Relaxed structures from a DFT study of an adlayer of Me-amd on Al-terminated θ-CuAl2(001)

They can include metastable forms and reference structures, such as a clean host or a free molecule. Learned potentials proposed many of the starting structures, and made any amorphous part.

A slab (Al64C4Cu24H9N2), relaxed in rev-vdW-DF2 with the first 48 atoms held:
103
Lattice="12.0884 0 0 0 12.0884 0 0 0 25" pbc="T T F"
Al 3.979 0.957 6
Al 10.023 0.957 6
Al 0.957 2.065 6
Al 7.001 2.065 6
Al 5.088 3.979 6
Al 11.132 3.979 6
Al 2.065 5.088 6
Al 8.11 5.088 6
Al 3.979 7.001 6
Al 10.023 7.001 6
Al 0.957 8.11 6
Al 7.001 8.11 6
Al 5.088 10.023 6
Al 11.132 10.023 6
Al 2.065 11.132 6
Al 8.11 11.132 6
Cu 0 0 7.218
Cu 6.044 0 7.218
Cu 3.022 3.022 7.218
Cu 9.066 3.022 7.218
Cu 0 6.044 7.218
Cu 6.044 6.044 7.218
Cu 3.022 9.066 7.218
Cu 9.066 9.066 7.218
Al 2.065 0.957 8.435
Al 8.11 0.957 8.435
Al 5.088 2.065 8.435
Al 11.132 2.065 8.435
Al 0.957 3.979 8.435
Al 7.001 3.979 8.435
Al 3.979 5.088 8.435
Al 10.023 5.088 8.435
Al 2.065 7.001 8.435
Al 8.11 7.001 8.435
Al 5.088 8.11 8.435
Al 11.132 8.11 8.435
Al 0.957 10.023 8.435
Al 7.001 10.023 8.435
Al 3.979 11.132 8.435
Al 10.023 11.132 8.435
Cu 0 0 9.653
Cu 6.044 0 9.653
Cu 3.022 3.022 9.653
Cu 9.066 3.022 9.653
Cu 0 6.044 9.653
Cu 6.044 6.044 9.653
Cu 3.022 9.066 9.653
Cu 9.066 9.066 9.653
Al 3.95 0.928 10.758
Al 9.994 0.953 10.796
Al 0.944 2.071 10.813
Al 11.156 3.97 10.802
Al 2.08 5.081 10.808
Al 8.092 5.07 10.837
Al 3.975 6.972 10.796
Al 10.008 6.986 10.837
Al 6.992 8.134 10.802
Al 5.094 10.01 10.813
Al 2.053 11.12 10.83
Al 8.103 11.147 10.808
Al 6.982 2.078 10.884
Al 5.1 3.96 10.884
Al 0.957 8.107 10.865
Al 11.129 10.024 10.865
Cu 6.049 0.001 12.123
Cu 12.042 -0.001 12.141
Cu 3.023 3.027 12.123
Cu 9.07 3.047 12.069
Cu 6.069 6.048 12.069
Cu 3.022 9.02 12.141
Cu 0.039 6.047 12.152
Cu 9.069 9.105 12.151
Al 2.064 0.915 13.089
Al 11.11 2.09 13.116
Al 0.918 3.933 13.123
Al 10.016 5.11 13.105
Al 2.321 6.748 13.075
Al 8.133 6.994 13.105
Al 5.112 8.088 13.116
Al 11.171 8.149 13.121
Al 0.934 10 13.136
Al 6.955 9.985 13.123
Al 3.937 11.131 13.089
Al 9.77 11.387 13.075
Al 4.867 1.845 13.179
Al 7.904 1.199 13.355
Al 4.221 4.883 13.355
Al 7.228 4.205 13.461
N 7.242 2.529 14.668
N 5.551 4.22 14.667
C 5.752 2.73 14.826
H 9.133 2.545 15.598
H 5.568 6.111 15.597
C 8.071 2.563 15.897
C 5.585 5.05 15.897
H 5.34 1.062 16.142
C 5.171 2.15 16.108
H 4.083 2.318 16.142
H 7.887 1.683 16.535
H 7.915 3.471 16.499
H 4.705 4.867 16.534
H 6.492 4.893 16.499
H 5.608 2.587 17.022

A slab (Al64C4Cu24H9N2), relaxed in rev-vdW-DF2 with the first 48 atoms held:
103
Lattice="12.0884 0 0 0 12.0884 0 0 0 25" pbc="T T F"
Al 3.979 0.957 6
Al 10.023 0.957 6
Al 0.957 2.065 6
Al 7.001 2.065 6
Al 5.088 3.979 6
Al 11.132 3.979 6
Al 2.065 5.088 6
Al 8.11 5.088 6
Al 3.979 7.001 6
Al 10.023 7.001 6
Al 0.957 8.11 6
Al 7.001 8.11 6
Al 5.088 10.023 6
Al 11.132 10.023 6
Al 2.065 11.132 6
Al 8.11 11.132 6
Cu 0 0 7.218
Cu 6.044 0 7.218
Cu 3.022 3.022 7.218
Cu 9.066 3.022 7.218
Cu 0 6.044 7.218
Cu 6.044 6.044 7.218
Cu 3.022 9.066 7.218
Cu 9.066 9.066 7.218
Al 2.065 0.957 8.435
Al 8.11 0.957 8.435
Al 5.088 2.065 8.435
Al 11.132 2.065 8.435
Al 0.957 3.979 8.435
Al 7.001 3.979 8.435
Al 3.979 5.088 8.435
Al 10.023 5.088 8.435
Al 2.065 7.001 8.435
Al 8.11 7.001 8.435
Al 5.088 8.11 8.435
Al 11.132 8.11 8.435
Al 0.957 10.023 8.435
Al 7.001 10.023 8.435
Al 3.979 11.132 8.435
Al 10.023 11.132 8.435
Cu 0 0 9.653
Cu 6.044 0 9.653
Cu 3.022 3.022 9.653
Cu 9.066 3.022 9.653
Cu 0 6.044 9.653
Cu 6.044 6.044 9.653
Cu 3.022 9.066 9.653
Cu 9.066 9.066 9.653
Al 3.989 0.936 10.819
Al 10.02 0.95 10.797
Al 0.942 2.086 10.815
Al 6.993 2.08 10.812
Al 5.099 3.978 10.813
Al 2.077 5.101 10.808
Al 8.114 5.123 10.774
Al 3.979 6.999 10.823
Al 9.999 7.01 10.775
Al 0.937 8.113 10.814
Al 7.013 8.12 10.842
Al 5.12 10.004 10.774
Al 11.141 10.011 10.805
Al 2.094 11.139 10.819
Al 8.114 11.133 10.839
Al 11.124 3.989 10.858
Cu 0.043 0.006 12.116
Cu 3.026 3.018 12.12
Cu 9.073 3.089 12.138
Cu 12.056 6.04 12.132
Cu 2.997 9.058 12.119
Cu 9.041 9.103 12.118
Cu 6.08 6.093 12.155
Cu 6.099 12.068 12.152
Al 8.231 0.947 13.037
Al 9.765 5.367 13.021
Al 5.153 8.264 13.007
Al 2.172 0.879 13.076
Al 5.11 2.079 13.102
Al 11.156 2.08 13.113
Al 0.923 3.939 13.099
Al 6.945 3.957 13.069
Al 3.972 5.11 13.104
Al 2.089 6.94 13.09
Al 11.089 8.112 13.119
Al 0.884 9.957 13.08
Al 4.034 11.092 13.13
Al 10.072 11.16 13.105
Al 7.092 10.111 13.357
Al 7.931 7.323 13.452
N 7.708 7.719 15.346
N 7.364 10.036 15.28
H 6.741 12.033 15.353
H 7.579 5.636 15.533
C 7.6 8.908 15.963
C 7.155 11.276 16.035
C 7.738 6.511 16.181
H 8.097 11.68 16.443
H 8.71 6.367 16.683
H 6.936 6.511 16.936
H 6.433 11.146 16.857
C 7.719 8.972 17.466
H 8.176 9.916 17.783
H 8.328 8.15 17.856
H 6.726 8.91 17.941

A slab (Al64C8Cu24H18N4), relaxed in rev-vdW-DF2 with the first 48 atoms held:
118
Lattice="12.0884 0 0 0 12.0884 0 0 0 25" pbc="T T F"
Al 3.979 0.957 6
Al 10.023 0.957 6
Al 0.957 2.065 6
Al 7.001 2.065 6
Al 5.088 3.979 6
Al 11.132 3.979 6
Al 2.065 5.088 6
Al 8.11 5.088 6
Al 3.979 7.001 6
Al 10.023 7.001 6
Al 0.957 8.11 6
Al 7.001 8.11 6
Al 5.088 10.023 6
Al 11.132 10.023 6
Al 2.065 11.132 6
Al 8.11 11.132 6
Cu 0 0 7.218
Cu 6.044 0 7.218
Cu 3.022 3.022 7.218
Cu 9.066 3.022 7.218
Cu 0 6.044 7.218
Cu 6.044 6.044 7.218
Cu 3.022 9.066 7.218
Cu 9.066 9.066 7.218
Al 2.065 0.957 8.435
Al 8.11 0.957 8.435
Al 5.088 2.065 8.435
Al 11.132 2.065 8.435
Al 0.957 3.979 8.435
Al 7.001 3.979 8.435
Al 3.979 5.088 8.435
Al 10.023 5.088 8.435
Al 2.065 7.001 8.435
Al 8.11 7.001 8.435
Al 5.088 8.11 8.435
Al 11.132 8.11 8.435
Al 0.957 10.023 8.435
Al 7.001 10.023 8.435
Al 3.979 11.132 8.435
Al 10.023 11.132 8.435
Cu 0 0 9.653
Cu 6.044 0 9.653
Cu 3.022 3.022 9.653
Cu 9.066 3.022 9.653
Cu 0 6.044 9.653
Cu 6.044 6.044 9.653
Cu 3.022 9.066 9.653
Cu 9.066 9.066 9.653
Al 3.947 6.989 10.736
Al 3.981 0.934 10.774
Al 10.025 0.934 10.839
Al 6.986 2.1 10.8
Al 2.049 5.101 10.786
Al 8.103 5.11 10.805
Al 10.009 7.007 10.804
Al 0.972 8.109 10.846
Al 11.175 10 10.763
Al 2.072 11.118 10.825
Al 8.108 11.116 10.828
Al 0.96 2.064 10.861
Al 5.074 3.987 10.856
Al 11.127 3.995 10.87
Al 6.978 8.118 10.873
Al 5.106 10.006 10.88
Cu 6.097 0.007 12.065
Cu 9.07 3.06 12.149
Cu 6.012 6.044 12.126
Cu 3.011 9.103 12.128
Cu 9.059 9.083 12.056
Cu 3.028 3.031 12.152
Cu 12.086 6.085 12.168
Cu 0.081 12.064 12.181
Al 2.379 0.751 13.027
Al 3.708 5.302 13.017
Al 11.167 8.255 13.024
Al 8.191 0.913 13.083
Al 5.114 2.034 13.124
Al 11.16 2.085 13.121
Al 6.949 3.942 13.121
Al 0.907 3.955 13.097
Al 9.784 5.353 13.074
Al 10.081 11.086 13.129
Al 4.835 7.893 13.187
Al 7.879 7.219 13.336
Al 4.259 10.947 13.339
Al 1.864 7.304 13.447
Al 1.055 10.097 13.371
Al 7.243 10.249 13.451
N 7.245 8.565 14.651
N 5.562 10.262 14.671
C 5.759 8.772 14.824
N 1.313 10.004 15.303
N 1.603 7.68 15.35
H 0.762 12.022 15.367
H 1.454 5.595 15.498
H 5.574 0.062 15.604
H 9.146 8.576 15.555
C 8.089 8.595 15.869
C 5.595 11.088 15.9
C 1.485 8.86 15.981
H 5.36 7.101 16.137
C 5.197 8.191 16.113
C 1.096 11.239 16.063
C 1.586 6.459 16.166
H 4.112 8.367 16.159
H 7.913 7.711 16.507
H 7.941 9.501 16.477
H 4.714 10.9 16.54
H 6.502 10.932 16.505
H 2.021 11.602 16.545
H 2.533 6.302 16.712
H 0.314 11.125 16.831
H 0.75 6.451 16.883
H 5.651 8.62 17.023
C 1.52 8.899 17.49
H 2.09 8.061 17.903
H 0.498 8.843 17.903
H 1.968 9.831 17.851

A slab (Al64C8Cu24H18N4), relaxed in rev-vdW-DF2 with the first 48 atoms held:
118
Lattice="12.0884 0 0 0 12.0884 0 0 0 25" pbc="T T F"
Al 3.979 0.957 6
Al 10.023 0.957 6
Al 0.957 2.065 6
Al 7.001 2.065 6
Al 5.088 3.979 6
Al 11.132 3.979 6
Al 2.065 5.088 6
Al 8.11 5.088 6
Al 3.979 7.001 6
Al 10.023 7.001 6
Al 0.957 8.11 6
Al 7.001 8.11 6
Al 5.088 10.023 6
Al 11.132 10.023 6
Al 2.065 11.132 6
Al 8.11 11.132 6
Cu 0 0 7.218
Cu 6.044 0 7.218
Cu 3.022 3.022 7.218
Cu 9.066 3.022 7.218
Cu 0 6.044 7.218
Cu 6.044 6.044 7.218
Cu 3.022 9.066 7.218
Cu 9.066 9.066 7.218
Al 2.065 0.957 8.435
Al 8.11 0.957 8.435
Al 5.088 2.065 8.435
Al 11.132 2.065 8.435
Al 0.957 3.979 8.435
Al 7.001 3.979 8.435
Al 3.979 5.088 8.435
Al 10.023 5.088 8.435
Al 2.065 7.001 8.435
Al 8.11 7.001 8.435
Al 5.088 8.11 8.435
Al 11.132 8.11 8.435
Al 0.957 10.023 8.435
Al 7.001 10.023 8.435
Al 3.979 11.132 8.435
Al 10.023 11.132 8.435
Cu 0 0 9.653
Cu 6.044 0 9.653
Cu 3.022 3.022 9.653
Cu 9.066 3.022 9.653
Cu 0 6.044 9.653
Cu 6.044 6.044 9.653
Cu 3.022 9.066 9.653
Cu 9.066 9.066 9.653
Al 10.063 0.947 10.842
Al 3.961 0.952 10.789
Al 0.933 2.063 10.769
Al 6.99 2.088 10.811
Al 11.139 3.961 10.768
Al 2.05 5.101 10.816
Al 8.123 5.097 10.807
Al 3.952 6.997 10.773
Al 10.03 7.003 10.82
Al 0.975 8.11 10.814
Al 7.004 8.121 10.817
Al 5.115 10.008 10.804
Al 11.158 10.012 10.789
Al 2.061 11.122 10.841
Al 8.162 11.157 10.767
Al 5.072 3.991 10.854
Cu 6.064 0.015 12.102
Cu 9.113 2.983 12.148
Cu 2.988 3.095 12.144
Cu 6.022 6.041 12.127
Cu 3.033 9.092 12.114
Cu 9.103 9.096 12.147
Cu 0.044 6.029 12.171
Cu 0.033 12.021 12.167
Al 8.219 0.792 12.972
Al 2.136 0.964 13.031
Al 0.668 3.695 13.011
Al 3.738 5.355 13.027
Al 11.286 8.25 12.958
Al 5.096 2.106 13.099
Al 6.987 3.937 13.098
Al 9.983 5.126 13.064
Al 8.118 6.978 13.097
Al 5.122 8.149 13.09
Al 7 10.018 13.089
Al 4.002 11.192 13.066
Al 1.909 7.303 13.424
Al 1.131 10.102 13.388
Al 10.169 11.009 13.355
Al 10.939 1.718 13.461
N 1.696 7.67 15.329
H 9.785 9.086 15.319
N 1.493 10.002 15.31
N 10.294 11.115 15.302
N 10.632 1.343 15.361
H 10.604 3.434 15.496
H 1.379 5.607 15.473
H 1.085 12.049 15.461
C 10.426 0.171 15.985
C 1.704 8.85 15.965
C 10.023 9.879 16.042
C 1.658 6.442 16.132
C 1.505 11.245 16.082
C 10.599 2.567 16.172
H 2.528 11.551 16.364
H 2.64 6.192 16.573
H 10.902 9.541 16.621
H 9.161 9.975 16.722
H 9.69 2.634 16.791
H 11.486 2.664 16.824
H 0.904 6.498 16.934
H 0.892 11.175 16.996
C 10.297 0.161 17.49
C 1.957 8.89 17.455
H 2.583 9.751 17.717
H 9.255 0.377 17.783
H 2.462 7.983 17.8
H 10.563 11.276 17.915
H 10.932 0.924 17.952
H 1.014 8.987 18.02

A slab (Al64C8Cu24H18N4), relaxed in rev-vdW-DF2 with the first 48 atoms held:
118
Lattice="12.0884 0 0 0 12.0884 0 0 0 25" pbc="T T F"
Al 3.979 0.957 6
Al 10.023 0.957 6
Al 0.957 2.065 6
Al 7.001 2.065 6
Al 5.088 3.979 6
Al 11.132 3.979 6
Al 2.065 5.088 6
Al 8.11 5.088 6
Al 3.979 7.001 6
Al 10.023 7.001 6
Al 0.957 8.11 6
Al 7.001 8.11 6
Al 5.088 10.023 6
Al 11.132 10.023 6
Al 2.065 11.132 6
Al 8.11 11.132 6
Cu 0 0 7.218
Cu 6.044 0 7.218
Cu 3.022 3.022 7.218
Cu 9.066 3.022 7.218
Cu 0 6.044 7.218
Cu 6.044 6.044 7.218
Cu 3.022 9.066 7.218
Cu 9.066 9.066 7.218
Al 2.065 0.957 8.435
Al 8.11 0.957 8.435
Al 5.088 2.065 8.435
Al 11.132 2.065 8.435
Al 0.957 3.979 8.435
Al 7.001 3.979 8.435
Al 3.979 5.088 8.435
Al 10.023 5.088 8.435
Al 2.065 7.001 8.435
Al 8.11 7.001 8.435
Al 5.088 8.11 8.435
Al 11.132 8.11 8.435
Al 0.957 10.023 8.435
Al 7.001 10.023 8.435
Al 3.979 11.132 8.435
Al 10.023 11.132 8.435
Cu 0 0 9.653
Cu 6.044 0 9.653
Cu 3.022 3.022 9.653
Cu 9.066 3.022 9.653
Cu 0 6.044 9.653
Cu 6.044 6.044 9.653
Cu 3.022 9.066 9.653
Cu 9.066 9.066 9.653
Al 3.998 0.942 10.799
Al 10.042 0.942 10.8
Al 0.944 2.09 10.816
Al 6.989 2.089 10.816
Al 2.07 5.127 10.772
Al 8.115 5.127 10.773
Al 3.967 7.021 10.786
Al 10.012 7.021 10.787
Al 0.962 8.114 10.845
Al 7.006 8.114 10.845
Al 5.12 10.002 10.775
Al 11.163 10.002 10.776
Al 2.089 11.13 10.834
Al 8.134 11.13 10.833
Al 5.08 4.006 10.864
Al 11.124 4.007 10.864
Cu 3.032 3.079 12.134
Cu 9.076 3.078 12.135
Cu 2.983 9.089 12.109
Cu 9.027 9.089 12.11
Cu 0.092 12.072 12.143
Cu 6.137 12.071 12.143
Cu 6.038 6.083 12.161
Cu 12.082 6.084 12.162
Al 2.258 0.893 13.017
Al 8.303 0.892 13.018
Al 3.727 5.364 13.025
Al 9.77 5.364 13.026
Al 5.109 8.242 13.031
Al 11.153 8.242 13.033
Al 5.114 2.068 13.114
Al 11.16 2.07 13.114
Al 0.906 3.957 13.078
Al 6.948 3.954 13.077
Al 4.109 11.077 13.147
Al 10.154 11.075 13.149
Al 1.027 10.086 13.345
Al 7.072 10.086 13.344
Al 1.865 7.297 13.442
Al 7.909 7.297 13.443
N 1.688 7.712 15.342
N 7.714 7.707 15.342
N 1.343 10.028 15.266
N 7.372 10.024 15.269
H 0.702 12.018 15.344
H 6.749 12.019 15.337
H 7.582 5.627 15.545
H 1.547 5.634 15.56
C 1.609 8.908 15.949
C 7.62 8.899 15.953
C 1.153 11.273 16.015
C 7.172 11.267 16.018
C 1.75 6.514 16.188
C 7.757 6.505 16.184
H 2.108 11.694 16.377
H 8.12 11.676 16.41
H 2.747 6.363 16.639
H 8.741 6.359 16.666
H 0.47 11.145 16.871
H 6.462 11.142 16.851
H 0.991 6.533 16.987
H 6.973 6.513 16.958
C 1.804 8.99 17.445
C 7.768 8.973 17.454
H 2.271 9.941 17.726
H 2.435 8.174 17.811
H 8.389 8.156 17.835
H 8.224 9.922 17.758
H 0.837 8.928 17.974
H 6.785 8.905 17.951

A slab (Al64C8Cu24H18N4), relaxed in rev-vdW-DF2 with the first 48 atoms held:
118
Lattice="12.0884 0 0 0 12.0884 0 0 0 25" pbc="T T F"
Al 3.979 0.957 6
Al 10.023 0.957 6
Al 0.957 2.065 6
Al 7.001 2.065 6
Al 5.088 3.979 6
Al 11.132 3.979 6
Al 2.065 5.088 6
Al 8.11 5.088 6
Al 3.979 7.001 6
Al 10.023 7.001 6
Al 0.957 8.11 6
Al 7.001 8.11 6
Al 5.088 10.023 6
Al 11.132 10.023 6
Al 2.065 11.132 6
Al 8.11 11.132 6
Cu 0 0 7.218
Cu 6.044 0 7.218
Cu 3.022 3.022 7.218
Cu 9.066 3.022 7.218
Cu 0 6.044 7.218
Cu 6.044 6.044 7.218
Cu 3.022 9.066 7.218
Cu 9.066 9.066 7.218
Al 2.065 0.957 8.435
Al 8.11 0.957 8.435
Al 5.088 2.065 8.435
Al 11.132 2.065 8.435
Al 0.957 3.979 8.435
Al 7.001 3.979 8.435
Al 3.979 5.088 8.435
Al 10.023 5.088 8.435
Al 2.065 7.001 8.435
Al 8.11 7.001 8.435
Al 5.088 8.11 8.435
Al 11.132 8.11 8.435
Al 0.957 10.023 8.435
Al 7.001 10.023 8.435
Al 3.979 11.132 8.435
Al 10.023 11.132 8.435
Cu 0 0 9.653
Cu 6.044 0 9.653
Cu 3.022 3.022 9.653
Cu 9.066 3.022 9.653
Cu 0 6.044 9.653
Cu 6.044 6.044 9.653
Cu 3.022 9.066 9.653
Cu 9.066 9.066 9.653
Al 3.983 0.953 10.845
Al 10.028 0.953 10.845
Al 0.945 2.046 10.787
Al 6.989 2.046 10.786
Al 5.092 3.939 10.773
Al 11.137 3.939 10.773
Al 3.966 6.977 10.816
Al 10.01 6.977 10.816
Al 0.975 8.124 10.8
Al 7.019 8.124 10.799
Al 5.111 10.024 10.833
Al 11.155 10.025 10.834
Al 2.097 11.152 10.776
Al 8.141 11.152 10.775
Al 2.057 5.059 10.865
Al 8.101 5.06 10.864
Cu 0.01 5.988 12.135
Cu 6.054 5.988 12.135
Cu 3.114 9.083 12.143
Cu 9.158 9.083 12.143
Cu 6.004 12.066 12.109
Cu 12.048 12.066 12.11
Cu 3.015 2.982 12.162
Cu 9.059 2.983 12.161
Al 2.086 0.825 13.032
Al 8.13 0.825 13.031
Al 0.703 3.701 13.027
Al 6.748 3.702 13.026
Al 5.279 8.173 13.017
Al 11.324 8.173 13.017
Al 3.927 5.111 13.077
Al 9.971 5.112 13.076
Al 2.092 6.998 13.114
Al 8.136 6.998 13.114
Al 1.086 10.079 13.148
Al 7.13 10.078 13.147
Al 4.049 11.069 13.344
Al 10.093 11.069 13.344
Al 4.887 1.769 13.442
Al 10.929 1.77 13.443
N 4.699 1.357 15.342
N 10.727 1.36 15.342
H 3.729 9.135 15.34
H 9.772 9.135 15.338
N 4.358 11.129 15.267
N 10.392 11.131 15.268
H 10.578 3.44 15.544
H 4.559 3.436 15.552
C 4.613 0.163 15.951
C 10.636 0.168 15.953
C 4.164 9.885 16.017
C 10.197 9.887 16.018
C 4.748 2.557 16.186
C 10.762 2.563 16.183
H 5.117 9.472 16.395
H 11.147 9.48 16.407
H 5.737 2.708 16.654
H 11.745 2.717 16.663
H 3.467 10.01 16.861
H 9.489 10.011 16.854
H 3.975 2.543 16.971
H 9.979 2.549 16.958
C 4.784 0.086 17.45
C 10.787 0.094 17.454
H 5.249 11.226 17.742
H 5.407 0.904 17.825
H 11.402 0.916 17.835
H 11.249 11.236 17.756
H 3.808 0.146 17.962
H 9.803 0.154 17.951

A slab (Al64C12Cu24H27N6), relaxed in rev-vdW-DF2 with the first 48 atoms held:
133
Lattice="12.0884 0 0 0 12.0884 0 0 0 25" pbc="T T F"
Al 3.979 0.957 6
Al 10.023 0.957 6
Al 0.957 2.065 6
Al 7.001 2.065 6
Al 5.088 3.979 6
Al 11.132 3.979 6
Al 2.065 5.088 6
Al 8.11 5.088 6
Al 3.979 7.001 6
Al 10.023 7.001 6
Al 0.957 8.11 6
Al 7.001 8.11 6
Al 5.088 10.023 6
Al 11.132 10.023 6
Al 2.065 11.132 6
Al 8.11 11.132 6
Cu 0 0 7.218
Cu 6.044 0 7.218
Cu 3.022 3.022 7.218
Cu 9.066 3.022 7.218
Cu 0 6.044 7.218
Cu 6.044 6.044 7.218
Cu 3.022 9.066 7.218
Cu 9.066 9.066 7.218
Al 2.065 0.957 8.435
Al 8.11 0.957 8.435
Al 5.088 2.065 8.435
Al 11.132 2.065 8.435
Al 0.957 3.979 8.435
Al 7.001 3.979 8.435
Al 3.979 5.088 8.435
Al 10.023 5.088 8.435
Al 2.065 7.001 8.435
Al 8.11 7.001 8.435
Al 5.088 8.11 8.435
Al 11.132 8.11 8.435
Al 0.957 10.023 8.435
Al 7.001 10.023 8.435
Al 3.979 11.132 8.435
Al 10.023 11.132 8.435
Cu 0 0 9.653
Cu 6.044 0 9.653
Cu 3.022 3.022 9.653
Cu 9.066 3.022 9.653
Cu 0 6.044 9.653
Cu 6.044 6.044 9.653
Cu 3.022 9.066 9.653
Cu 9.066 9.066 9.653
Al 3.982 0.955 10.806
Al 10.062 0.957 10.848
Al 0.952 2.042 10.789
Al 6.975 2.074 10.769
Al 11.143 3.95 10.767
Al 5.059 3.965 10.826
Al 2.047 5.075 10.817
Al 3.945 6.99 10.769
Al 10.015 6.983 10.81
Al 0.998 8.108 10.818
Al 6.999 8.124 10.784
Al 5.095 10.034 10.836
Al 11.177 10.008 10.777
Al 2.083 11.133 10.802
Al 8.168 11.168 10.756
Al 8.094 5.066 10.857
Cu 9.08 2.999 12.149
Cu 6.013 5.978 12.138
Cu 9.137 9.088 12.122
Cu 6.037 12.078 12.094
Cu 3.013 3.043 12.181
Cu 0.052 6.026 12.169
Cu 3.081 9.129 12.167
Cu 0.023 12.022 12.171
Al 11.311 8.264 12.937
Al 2.206 0.819 12.967
Al 8.169 0.826 12.974
Al 0.669 3.678 13.022
Al 6.775 3.715 13.03
Al 3.7 5.359 13.024
Al 5.215 8.137 13.005
Al 9.977 5.144 13.063
Al 8.102 6.997 13.102
Al 7.08 10.024 13.06
Al 10.129 11.033 13.328
Al 4.912 1.789 13.407
Al 1.896 7.335 13.444
Al 1.167 10.142 13.4
Al 4.165 11.064 13.385
Al 10.904 1.733 13.46
N 4.757 1.405 15.32
H 9.728 9.092 15.276
N 10.185 11.133 15.284
N 4.605 11.157 15.298
N 10.531 1.359 15.357
H 1.408 5.598 15.434
N 1.602 7.682 15.354
N 1.377 10.012 15.351
H 1.003 12.068 15.444
H 10.557 3.449 15.481
H 4.374 3.453 15.499
H 4.235 9.105 15.468
C 4.833 0.222 15.946
C 10.269 0.193 15.969
C 1.499 8.848 16.008
C 9.862 9.902 16.008
C 4.724 2.624 16.134
C 1.52 6.442 16.133
C 4.681 9.914 16.065
C 1.278 11.25 16.125
C 10.462 2.587 16.157
H 5.724 9.617 16.281
H 5.72 2.912 16.516
H 8.924 9.982 16.585
H 2.241 11.524 16.592
H 9.501 2.688 16.689
H 2.433 6.253 16.725
H 10.674 9.596 16.693
H 0.647 6.432 16.808
H 11.287 2.659 16.888
H 0.505 11.197 16.909
H 4.023 2.535 16.981
H 4.127 9.974 17.017
C 5.189 0.18 17.416
C 10.002 0.197 17.456
C 1.497 8.827 17.52
H 8.941 0.442 17.644
H 5.858 11.423 17.624
H 5.689 1.1 17.731
H 2.179 8.056 17.9
H 0.49 8.586 17.905
H 1.794 9.79 17.947
H 10.201 11.311 17.913
H 4.294 0.05 18.048
H 10.607 0.951 17.973

A slab (Al64C12Cu24H27N6), relaxed in rev-vdW-DF2 with the first 48 atoms held:
133
Lattice="12.0884 0 0 0 12.0884 0 0 0 25" pbc="T T F"
Al 3.979 0.957 6
Al 10.023 0.957 6
Al 0.957 2.065 6
Al 7.001 2.065 6
Al 5.088 3.979 6
Al 11.132 3.979 6
Al 2.065 5.088 6
Al 8.11 5.088 6
Al 3.979 7.001 6
Al 10.023 7.001 6
Al 0.957 8.11 6
Al 7.001 8.11 6
Al 5.088 10.023 6
Al 11.132 10.023 6
Al 2.065 11.132 6
Al 8.11 11.132 6
Cu 0 0 7.218
Cu 6.044 0 7.218
Cu 3.022 3.022 7.218
Cu 9.066 3.022 7.218
Cu 0 6.044 7.218
Cu 6.044 6.044 7.218
Cu 3.022 9.066 7.218
Cu 9.066 9.066 7.218
Al 2.065 0.957 8.435
Al 8.11 0.957 8.435
Al 5.088 2.065 8.435
Al 11.132 2.065 8.435
Al 0.957 3.979 8.435
Al 7.001 3.979 8.435
Al 3.979 5.088 8.435
Al 10.023 5.088 8.435
Al 2.065 7.001 8.435
Al 8.11 7.001 8.435
Al 5.088 8.11 8.435
Al 11.132 8.11 8.435
Al 0.957 10.023 8.435
Al 7.001 10.023 8.435
Al 3.979 11.132 8.435
Al 10.023 11.132 8.435
Cu 0 0 9.653
Cu 6.044 0 9.653
Cu 3.022 3.022 9.653
Cu 9.066 3.022 9.653
Cu 0 6.044 9.653
Cu 6.044 6.044 9.653
Cu 3.022 9.066 9.653
Cu 9.066 9.066 9.653
Al 0.959 2.082 10.748
Al 0.928 8.128 10.739
Al 3.97 0.909 10.839
Al 10.008 0.949 10.835
Al 7.002 2.097 10.829
Al 5.072 3.992 10.842
Al 11.144 3.997 10.8
Al 8.149 5.114 10.76
Al 10.038 6.997 10.845
Al 6.986 8.097 10.789
Al 5.087 9.996 10.777
Al 11.114 10.007 10.777
Al 2.089 5.09 10.893
Al 3.943 6.992 10.875
Al 2.058 11.148 10.918
Al 8.11 11.113 10.854
Cu 3.072 2.953 12.106
Cu 6.026 6.034 12.051
Cu 12.08 6.002 12.13
Cu 2.985 9.101 12.142
Cu 6.072 12.055 12.124
Cu 12.057 12.082 12.121
Cu 9.133 3.057 12.161
Cu 9.074 9.013 12.161
Al 11.402 2.305 12.936
Al 8.137 6.855 13.024
Al 6.787 9.73 13.008
Al 0.648 9.806 13.014
Al 8.147 0.955 13.115
Al 5.229 2.133 13.067
Al 7.081 4.064 13.145
Al 9.957 11.146 13.092
Al 1.922 1.04 13.21
Al 1.816 7.224 13.171
Al 4.068 11.101 13.157
Al 1.236 4.154 13.336
Al 4.853 7.902 13.32
Al 4.214 4.867 13.437
Al 10.113 5.013 13.359
Al 10.926 7.793 13.445
N 4.219 6.559 14.644
N 2.535 4.862 14.669
C 2.734 6.35 14.816
N 1.889 0.423 15.095
N 4.003 11.534 15.066
H 12.018 1.154 15.209
H 6.086 11.423 15.184
H 9.866 3.062 15.344
N 10.38 5.089 15.297
N 10.653 7.414 15.353
H 6.121 6.563 15.542
H 10.47 9.494 15.501
H 2.597 2.979 15.604
C 2.897 11.901 15.729
C 0.646 0.62 15.847
C 5.22 11.284 15.848
C 2.576 4.041 15.899
C 5.064 6.528 15.859
C 10.173 3.849 16.049
C 10.54 6.23 15.979
H 1.083 6.766 16.145
C 2.169 6.94 16.101
H 2.333 8.031 16.115
H 0.177 11.749 16.131
C 10.611 8.631 16.17
H 5.268 10.252 16.241
H 11.095 3.503 16.549
H 1.679 4.202 16.526
H 3.466 4.229 16.52
H 4.931 5.615 16.46
H 4.879 7.403 16.507
H 11.552 8.801 16.725
H 5.324 11.999 16.679
H 0.805 1.226 16.756
H 9.374 3.946 16.803
H 9.769 8.626 16.882
H 2.621 6.517 17.017
C 2.769 11.611 17.206
H 1.802 11.13 17.407
C 10.562 6.186 17.489
H 3.562 10.949 17.562
H 2.794 0.452 17.799
H 11.024 5.26 17.85
H 9.535 6.22 17.893
H 11.114 7.032 17.911
